Relaxed crystal structures

MgCu6Ga6 (Immm), relaxed in r2SCAN:
{"group": "Immm", "cell": {"a": 5.051, "b": 8.316, "c": 8.705}, "sites": [["Mg", "2a", 0, 0, 0], ["Cu", "4h", 0, 0.2582, 0.5], ["Cu", "8k", 0.25, 0.25, 0.25], ["Ga", "4g", 0, 0.3479, 0], ["Ga", "4i", 0, 0, 0.3425], ["Ga", "4j", 0.5, 0, 0.1786]]}

MgNiCu (Imma), relaxed in r2SCAN:
{"group": "Imma", "cell": {"a": 4.893, "b": 4.813, "c": 6.82}, "sites": [["Mg", "4e", 0, 0.25, 0.1223], ["Cu", "4b", 0, 0, 0.5], ["Ni", "4d", 0.25, 0.25, 0.75]]}

ThMgCu (P-62m), relaxed in r2SCAN:
{"group": "P-62m", "cell": {"a": 7.152, "c": 4.492}, "sites": [["Th", "3f", 0.5804, 0, 0], ["Mg", "3g", 0.2374, 0, 0.5], ["Cu", "1a", 0, 0, 0], ["Cu", "2d", "1/3", "2/3", 0.5]]}

LuMgCu (P-62m), relaxed in r2SCAN:
{"group": "P-62m", "cell": {"a": 7.282, "c": 3.929}, "sites": [["Lu", "3f", 0.5864, 0, 0], ["Mg", "3g", 0.2445, 0, 0.5], ["Cu", "1a", 0, 0, 0], ["Cu", "2d", "1/3", "2/3", 0.5]]}

Mg2RhCu3 (P63/mmc), relaxed in r2SCAN:
{"group": "P6_3/mmc", "cell": {"a": 4.888, "c": 8.359}, "sites": [["Mg", "4f", "1/3", "2/3", 0.0561], ["Rh", "2a", 0, 0, 0], ["Cu", "6h", 0.8306, 0.6612, 0.25]]}

MgZr2Cu2 (P4/mbm), relaxed in PBEsol:
{"group": "P4/mbm", "cell": {"a": 7.303, "c": 3.295}, "sites": [["Mg", "2a", 0, 0, 0], ["Zr", "4h", 0.1719, 0.6719, 0.5], ["Cu", "4g", 0.3773, 0.8773, 0]]}
